Relaxed point defects in LiMg2GaTe4 (I-4)

Each is one defect in a periodic cell, named by the atoms that it adds and removes. Nearby atoms may have rearranged, and its site needn't be the most stable one. Unless it was free, the lattice is the bulk crystal's, which may come from another functional.

Ga in place of one Te atom (Ga7Li6Mg12Te23, charge -2, atomic moments summing to 0.4 μB), relaxed in r2SCAN+rVV10:
48
Lattice="3.1503 -9.4509 -6.3097 3.1503 9.4509 -6.3097 9.4509 -3.1503 6.3097" pbc="T T T"
Ga 6.332 -3.11 -9.448
Te 7.886 -1.503 -8.069
Te 4.658 1.709 -7.931
Te 4.95 -4.581 -7.792
Li 9.356 -3.171 -6.398
Mg 6.273 0.045 -6.419
Mg 6.397 -6.468 -6.304
Li 3.603 8.961 -5.984
Ga 4.315 -7.546 -5.003
Te 4.682 -1.554 -4.766
Te 10.889 -1.548 -4.783
Te 7.978 1.534 -4.783
Te 4.592 4.789 -4.75
Te 8.002 -4.859 -4.68
Te 14.199 -4.855 -4.701
Mg 6.103 -9.255 -3.662
Ga 3.037 -6.307 -3.372
Mg 12.562 -3.14 -3.181
Ga 3.202 -0.029 -3.197
Ga 9.424 -0.009 -3.209
Mg 6.371 3.241 -3.205
Mg 12.324 3.325 -3.217
Ga 9.467 -6.392 -3.108
Mg 6.273 -3.238 -3.134
Te 7.884 -7.96 -1.726
Te 4.637 -4.941 -1.668
Te 1.665 -1.578 -1.739
Te 4.781 1.462 -1.711
Te 10.993 -4.856 -1.594
Te 7.938 -1.52 -1.636
Te 10.897 1.487 -1.609
Te 7.899 4.816 -1.562
Te 11.81 -10.954 -0.701
Li 6.405 -6.322 -0.074
Mg 3.179 -3.221 -0.102
Mg 9.549 -9.466 0.017
Li 12.568 -6.365 0.045
Mg 9.41 -3.229 0.041
Li 6.295 -0.044 0.003
Li 12.515 0.003 0.005
Mg 9.29 3.078 0.02
Te 4.658 -1.576 1.445
Te 7.576 -4.51 1.593
Te 11.091 -1.645 1.646
Te 10.881 -7.719 1.665
Te 7.845 1.442 1.769
Mg 9.609 -0.051 3.431
Ga 6.43 -2.594 3.47

Ga in place of one Mg atom (Ga17Li16Mg31Te64, charge +1), relaxed in r2SCAN+rVV10:
128
Lattice="12.6012 12.6012 0 -12.6012 12.6012 0 0 12.6012 12.6194" pbc="T T T"
Li 0.005 0.015 0.001
Li -6.3 6.315 0
Li -0.014 6.302 0.007
Li 6.303 6.317 0
Mg -9.458 9.476 0.005
Mg 3.158 9.452 0.006
Mg 9.441 9.463 -0.001
Mg 9.461 15.743 0.007
Mg -3.151 15.773 0.003
Li 0.017 18.932 0.012
Te -1.458 4.639 1.644
Te -4.82 7.942 1.582
Te 1.474 7.927 1.593
Te -7.783 10.997 1.619
Te -1.466 10.995 1.591
Te 4.835 10.989 1.594
Te -11.103 14.214 1.609
Te -4.82 14.23 1.593
Te 1.474 14.225 1.595
Te 7.797 14.223 1.629
Te -7.765 17.288 1.599
Te -1.463 17.293 1.594
Te 4.83 17.28 1.583
Te -4.821 20.533 1.604
Te -1.484 23.612 1.612
Te 1.468 20.584 1.652
Mg -3.145 6.321 3.148
Mg 3.168 6.325 3.143
Ga 0.005 9.462 3.147
Mg -3.157 18.897 3.147
Ga 6.292 9.446 3.154
Ga -6.29 9.458 3.154
Mg -9.418 12.646 3.184
Mg -3.141 12.615 3.152
Mg 3.149 12.605 3.152
Ga -0.004 15.749 3.151
Ga -12.524 15.753 3.176
Ga -6.285 15.764 3.151
Ga 6.294 15.755 3.156
Mg 3.151 18.902 3.154
Ga -0.075 22.065 3.182
Mg -3.172 25.178 3.194
Te -1.533 7.998 4.702
Te -4.765 10.932 4.706
Te 1.525 10.933 4.706
Te -7.805 14.298 4.733
Te -1.528 14.286 4.714
Te 4.763 14.29 4.711
Te -4.769 17.232 4.717
Te 1.528 17.225 4.7
Te 7.832 17.236 4.699
Te -11.053 17.255 4.728
Te -7.832 20.587 4.723
Te -1.55 20.572 4.739
Te 4.765 20.595 4.704
Te -4.793 23.52 4.731
Te 1.465 23.6 4.791
Te -1.462 26.834 4.799
Mg 0.002 6.346 6.306
Li -3.144 9.47 6.31
Li 3.152 9.475 6.308
Mg -6.268 12.616 6.312
Mg 0.002 12.61 6.31
Mg 6.279 12.61 6.308
Li -9.445 15.767 6.289
Li -3.146 15.759 6.31
Li 3.147 15.764 6.308
Li 9.451 15.795 6.322
Mg -6.303 18.905 6.312
Mg 0.006 18.883 6.31
Mg 6.301 18.916 6.308
Li -3.165 22.055 6.306
Li 3.157 22.057 6.325
Ga 0.001 25.213 6.312
Te -1.61 23.746 7.83
Te 1.618 26.676 7.826
Te -1.672 11.082 7.912
Te -4.608 14.139 7.918
Te 1.684 14.137 7.905
Te -7.981 17.372 7.918
Te -1.673 17.371 7.913
Te 4.631 17.379 7.901
Te -4.619 20.435 7.918
Te 1.694 20.415 7.888
Te 7.98 20.446 7.902
Te -10.914 20.452 7.909
Te -7.976 23.683 7.917
Te 4.645 23.665 7.889
Te -4.631 26.764 7.879
Te -1.679 30.015 7.892
Mg 0.042 22.032 9.436
Ga 3.146 25.135 9.445
Ga -3.147 25.282 9.437
Mg -0.034 28.392 9.436
Mg 0 9.466 9.467
Ga -3.142 12.602 9.473
Ga 3.149 12.612 9.467
Mg -6.289 15.759 9.466
Mg 0.011 15.753 9.467
Mg 6.294 15.773 9.471
Ga -9.453 18.914 9.464
Ga -3.147 18.892 9.467
Ga 3.162 18.892 9.469
Ga 9.443 18.925 9.47
Mg -6.309 22.058 9.467
Mg 6.316 22.052 9.477
Te -1.614 14.08 11.025
Te -4.672 17.433 11.041
Te 1.623 17.435 11.029
Te -7.934 20.383 11.034
Te -1.615 20.397 10.993
Te 4.676 20.383 11.017
Te -10.983 23.744 11.026
Te -4.632 23.746 10.97
Te 1.601 23.723 11.016
Te 7.915 23.747 11.031
Te -7.915 26.68 11.02
Te -1.608 26.702 11.005
Te 4.628 26.678 10.97
Te -4.678 30.043 11.021
Te 1.61 30.026 11.001
Te -1.623 32.991 11.027
Mg 3.167 15.764 12.614
Mg -3.132 22.071 12.61
Li -6.286 25.201 12.607
Li -0.002 25.22 12.616
Li 6.29 25.239 12.614
Mg 3.136 28.356 12.615

Mg in place of one Li atom (Ga16Li15Mg33Te64, charge +1), relaxed in r2SCAN+rVV10:
128
Lattice="12.6012 12.6012 0 -12.6012 12.6012 0 0 12.6012 12.6194" pbc="T T T"
Li 6.3 6.309 0.001
Mg -3.148 9.456 0.001
Li -6.289 12.605 0
Li -0.003 12.607 0
Mg 3.146 15.749 0.001
Mg 9.412 15.787 0.033
Li -0.007 18.892 -0.001
Mg 3.183 22.021 0.032
Te -1.474 4.693 1.594
Te -4.824 7.921 1.592
Te 1.474 7.925 1.598
Te -7.756 10.975 1.594
Te -1.468 10.979 1.595
Te 4.827 10.977 1.594
Te -4.823 14.223 1.597
Te 1.473 14.222 1.597
Te 7.755 14.228 1.596
Te -11.081 14.262 1.631
Te -7.769 17.284 1.607
Te -1.47 17.274 1.598
Te 4.825 17.283 1.59
Te -4.826 20.522 1.609
Te 1.474 20.511 1.594
Te -1.521 23.551 1.631
Mg 3.147 12.602 3.149
Mg 3.146 6.31 3.152
Ga -0.006 9.446 3.152
Ga 6.284 9.447 3.154
Mg -9.398 12.574 3.181
Mg -3.147 12.598 3.15
Mg 9.393 12.634 3.183
Ga -6.289 15.746 3.154
Ga 0.001 15.745 3.154
Ga 6.28 15.76 3.162
Ga 12.549 15.778 3.187
Mg -3.146 18.891 3.152
Mg 3.159 18.89 3.165
Mg 9.438 18.914 3.166
Ga 0.043 22.019 3.184
Ga 6.31 22.035 3.161
Te -1.531 7.976 4.714
Te -4.775 10.925 4.706
Te 1.526 10.921 4.704
Te -7.825 14.288 4.72
Te -1.536 14.28 4.71
Te 4.762 14.277 4.713
Te -11.08 17.218 4.706
Te -4.774 17.224 4.714
Te 1.521 17.227 4.71
Te 7.821 17.224 4.708
Te -7.837 20.579 4.719
Te -1.533 20.589 4.711
Te 4.766 20.58 4.714
Te -4.785 23.518 4.715
Te 1.528 23.54 4.712
Te -1.542 26.869 4.722
Li -3.158 9.449 6.3
Li 3.143 9.459 6.305
Mg 0 12.602 6.283
Mg 6.298 12.611 6.309
Li -3.148 15.755 6.305
Li 3.152 15.767 6.302
Li 9.439 15.762 6.314
Mg -6.301 18.904 6.309
Mg 0.006 18.908 6.308
Mg 6.298 18.904 6.308
Mg 12.592 18.902 6.31
Li -3.151 22.063 6.313
Li 3.154 22.058 6.312
Mg -0.002 25.205 6.334
Mg 6.301 25.197 6.309
Li 3.147 28.356 6.313
Te -1.666 11.066 7.897
Te -4.614 14.129 7.909
Te 1.671 14.135 7.894
Te -7.976 17.372 7.904
Te -1.682 17.382 7.9
Te 4.626 17.375 7.907
Te -10.915 20.423 7.9
Te -4.62 20.433 7.902
Te 1.679 20.436 7.905
Te 7.98 20.427 7.905
Te -7.981 23.673 7.911
Te -1.678 23.671 7.913
Te 4.626 23.675 7.907
Te -4.622 26.728 7.905
Te 1.681 26.733 7.909
Te -1.675 29.969 7.907
Ga 3.181 12.645 9.431
Mg 0.032 15.803 9.431
Mg 12.567 21.999 9.434
Ga 9.417 25.149 9.432
Mg 6.313 15.763 9.452
Ga -3.15 18.91 9.465
Ga 3.159 18.913 9.454
Ga 9.436 18.882 9.456
Mg 6.288 22.039 9.452
Mg -6.289 22.054 9.468
Mg 0.002 22.054 9.468
Ga -3.151 25.201 9.467
Ga 3.145 25.194 9.466
Mg -0.003 28.348 9.467
Mg 6.29 28.349 9.466
Ga 3.145 31.485 9.465
Te -1.66 14.123 10.982
Te -4.686 17.431 11.014
Te 1.621 17.447 11.021
Te -7.927 20.374 11.008
Te -1.626 20.377 11.021
Te 4.675 20.376 11.023
Te -10.951 23.685 10.985
Te -4.679 23.731 11.024
Te 1.615 23.731 11.025
Te 7.903 23.728 11.026
Te -7.913 26.678 11.021
Te -1.626 26.673 11.02
Te 4.669 26.676 11.016
Te -4.685 30.027 11.028
Te 1.615 30.027 11.025
Te -1.631 32.958 11.019
Mg -0.002 12.609 12.618
Mg 3.185 15.794 12.583
Li -6.304 18.909 12.615
Li 0.001 18.921 12.618
Mg 9.417 22.017 12.584
Mg 3.145 22.055 12.616
Li 6.281 25.211 12.617
Mg -3.148 28.351 12.617

Li in place of one Mg atom (Ga16Li17Mg31Te64, charge -1), relaxed in r2SCAN+rVV10:
128
Lattice="12.6012 12.6012 0 -12.6012 12.6012 0 0 12.6012 12.6194" pbc="T T T"
Li -0.001 0.01 0.005
Mg -3.151 3.155 0.004
Li -6.306 6.313 -0.001
Li -0.002 6.307 0.005
Mg -3.157 9.459 -0.001
Li -6.301 12.606 0.001
Mg -9.45 15.753 0.005
Te -1.471 4.677 1.606
Te -4.82 7.921 1.606
Te 1.48 7.925 1.602
Te -7.778 10.983 1.602
Te -1.466 10.98 1.592
Te 4.83 10.979 1.593
Te -11.124 14.226 1.609
Te -4.82 14.233 1.587
Te 1.482 14.229 1.577
Te 7.78 14.222 1.603
Te -7.773 17.285 1.601
Te -1.476 17.275 1.575
Te 4.828 17.273 1.587
Te -4.823 20.526 1.595
Te 1.47 20.523 1.591
Te -1.473 23.58 1.598
Mg -3.152 12.606 3.139
Mg 3.144 12.61 3.143
Ga -0.002 15.748 3.128
Mg -3.144 18.893 3.142
Mg 3.15 18.899 3.139
Ga -0.011 9.443 3.158
Ga 6.298 9.447 3.155
Ga -6.3 15.739 3.151
Ga 6.296 15.755 3.153
Mg -9.46 18.896 3.166
Mg 9.454 18.902 3.169
Ga 0.006 22.049 3.155
Ga 6.296 22.048 3.154
Mg -3.14 25.208 3.165
Mg 3.147 25.202 3.17
Ga -0.002 28.348 3.178
Te -1.527 7.975 4.724
Te -4.777 10.933 4.7
Te 1.525 10.928 4.704
Te -7.835 14.287 4.719
Te -1.531 14.28 4.702
Te 4.768 14.276 4.712
Te -11.085 17.232 4.728
Te -4.779 17.231 4.705
Te 1.521 17.227 4.698
Te 7.825 17.22 4.714
Te -7.833 20.58 4.718
Te -1.535 20.577 4.709
Te 4.763 20.574 4.707
Te -4.778 23.527 4.712
Te 1.514 23.529 4.717
Te -1.528 26.874 4.734
Li -3.158 9.46 6.306
Li 3.139 9.453 6.314
Mg -0.002 12.605 6.303
Li -3.151 15.76 6.301
Li 3.146 15.76 6.303
Mg -6.308 18.897 6.322
Mg 0.002 18.906 6.304
Mg 6.305 18.91 6.31
Li -3.146 22.063 6.313
Li 3.152 22.063 6.308
Mg -6.296 25.212 6.321
Mg 6.292 25.202 6.31
Li 3.134 28.344 6.337
Li -3.142 28.374 6.336
Mg 0.028 25.222 6.362
Mg -0.034 31.484 6.363
Te -1.672 11.074 7.907
Te -4.623 14.135 7.903
Te 1.679 14.129 7.906
Te -7.983 17.383 7.918
Te -1.673 17.376 7.908
Te 4.629 17.371 7.906
Te -10.916 20.426 7.911
Te -4.618 20.43 7.905
Te 1.678 20.433 7.907
Te 7.97 20.442 7.904
Te -7.978 23.674 7.906
Te -1.683 23.675 7.914
Te 4.637 23.666 7.909
Te -4.616 26.721 7.918
Te 1.665 26.758 7.93
Te -1.664 29.943 7.931
Ga 3.125 25.227 9.418
Ga -3.13 31.47 9.415
Mg 0.001 15.753 9.464
Ga -3.153 18.901 9.469
Ga 3.152 18.899 9.46
Mg -6.302 22.051 9.469
Mg -0.001 22.072 9.465
Mg 6.301 22.052 9.459
Ga -9.451 25.196 9.469
Ga -3.124 25.217 9.511
Ga 9.445 25.199 9.459
Mg -6.279 28.356 9.464
Li 0.003 28.351 9.462
Mg 6.28 28.352 9.463
Ga 3.116 31.476 9.511
Mg 0.002 34.637 9.462
Te -1.627 14.078 11.018
Te -4.685 17.428 11.024
Te 1.619 17.429 11.024
Te -7.921 20.386 11.017
Te -1.624 20.378 11.021
Te 4.674 20.373 11.021
Te -10.986 23.73 11.026
Te -4.695 23.719 11.025
Te 1.625 23.736 11.015
Te 7.918 23.734 11.024
Te -7.925 26.681 11.017
Te -1.596 26.686 10.99
Te 4.67 26.669 11.012
Te -4.678 30.039 11.017
Te 1.587 30.016 11
Te -1.636 32.974 11.005
Li 6.305 18.902 12.613
Mg -9.447 22.049 12.617
Mg 9.458 22.05 12.606
Mg 3.142 22.061 12.607
Li -0.022 25.22 12.593
Li 6.294 25.218 12.613
Mg -3.128 28.323 12.563
Mg 3.131 28.386 12.566
Li 0.011 31.499 12.587

Mg in place of one Ga atom (Ga15Li16Mg33Te64, charge -1), relaxed in r2SCAN+rVV10:
128
Lattice="12.6012 12.6012 0 -12.6012 12.6012 0 0 12.6012 12.6194" pbc="T T T"
Mg -3.165 3.21 0.005
Li -6.299 6.312 0.009
Li 6.289 6.3 0.003
Mg -3.152 9.443 0.006
Mg 3.146 9.444 0.01
Mg -9.455 9.464 0.005
Mg 9.446 9.452 0.005
Li -6.314 12.607 0.008
Li 6.295 12.61 -0.001
Mg -9.448 15.7 0.009
Te -1.532 4.764 1.518
Te -11.071 14.137 1.521
Te -4.83 7.929 1.611
Te 1.486 7.91 1.605
Te -7.77 10.972 1.608
Te -1.467 10.969 1.6
Te 4.829 10.977 1.595
Te -4.826 14.219 1.604
Te 1.477 14.221 1.599
Te 7.775 14.225 1.584
Te -7.776 17.274 1.594
Te -1.474 17.276 1.596
Te 4.827 17.281 1.601
Te -4.83 20.518 1.597
Te 1.472 20.528 1.599
Te -1.481 23.582 1.59
Mg -3.132 6.292 3.124
Mg -9.476 12.607 3.122
Ga -0.001 9.422 3.158
Mg -3.151 12.591 3.153
Mg 3.156 12.598 3.158
Ga -6.325 15.741 3.156
Ga -0.004 15.743 3.157
Ga 6.315 15.745 3.152
Mg 12.594 15.746 3.151
Mg -9.456 18.878 3.198
Mg -3.159 18.898 3.157
Mg 3.148 18.907 3.154
Ga -6.306 22.044 3.159
Ga 6.295 22.045 3.154
Ga -0.008 22.063 3.153
Mg -3.145 25.219 3.177
Te -1.531 7.972 4.726
Te -4.778 10.921 4.713
Te 1.523 10.923 4.706
Te -7.845 14.268 4.716
Te -1.536 14.274 4.717
Te 4.772 14.279 4.713
Te -4.786 17.221 4.708
Te 1.52 17.226 4.711
Te 7.828 17.229 4.707
Te -7.829 20.585 4.712
Te -1.539 20.578 4.711
Te 4.764 20.579 4.72
Te -4.785 23.523 4.694
Te 1.515 23.524 4.715
Te -10.997 17.275 4.787
Te -1.621 26.817 4.785
Li -3.15 9.453 6.308
Li 3.148 9.454 6.307
Mg -6.308 12.603 6.301
Mg 0.004 12.6 6.313
Mg 6.311 12.604 6.305
Li -9.435 15.779 6.329
Li -3.156 15.762 6.312
Li 3.148 15.754 6.313
Mg -12.547 18.907 6.304
Mg -6.309 18.903 6.308
Mg -0.009 18.906 6.312
Mg 6.304 18.901 6.301
Li -3.157 22.069 6.3
Li 3.141 22.062 6.306
Mg -0.06 25.195 6.299
Li -3.172 28.332 6.323
Te -1.679 11.075 7.908
Te -4.625 14.124 7.901
Te 1.673 14.131 7.916
Te -7.963 17.38 7.931
Te -1.673 17.372 7.917
Te 4.629 17.376 7.903
Te -4.629 20.441 7.893
Te 1.681 20.425 7.905
Te 7.979 20.427 7.908
Te -10.916 20.452 7.934
Te -7.969 23.67 7.896
Te -1.682 23.65 7.937
Te 4.626 23.672 7.91
Te -4.634 26.723 7.93
Te 1.673 26.711 7.889
Te -1.671 29.984 7.891
Mg -0.001 28.348 9.438
Mg -0.005 15.749 9.492
Mg 6.3 15.753 9.462
Ga -9.448 18.907 9.474
Ga -3.164 18.907 9.457
Ga 3.14 18.883 9.47
Mg 0.004 22.05 9.467
Mg 6.298 22.048 9.464
Mg -6.303 22.053 9.466
Mg 12.596 22.052 9.466
Ga -9.444 25.192 9.46
Ga -3.161 25.185 9.474
Ga 3.134 25.197 9.458
Ga 9.449 25.204 9.471
Mg 6.298 28.346 9.461
Ga -3.144 31.487 9.457
Te -1.65 14.078 11.035
Te -4.712 17.44 10.995
Te 1.627 17.424 11.04
Te -7.924 20.382 11.034
Te -1.634 20.39 10.997
Te 4.67 20.374 11.016
Te -10.981 23.717 11.002
Te -4.694 23.723 11.041
Te 1.618 23.723 11.032
Te 7.913 23.726 11.023
Te -7.908 26.672 10.993
Te -1.628 26.679 11.012
Te 4.666 26.672 11.016
Te -4.684 30.031 11.025
Te 1.612 30.025 11.017
Te -1.634 32.977 11.019
Li -0.026 18.93 12.602
Li -12.585 25.191 12.6
Li -0.008 25.207 12.617
Mg -3.157 28.347 12.618
Mg 3.15 28.36 12.617
Li -0.003 31.51 12.616
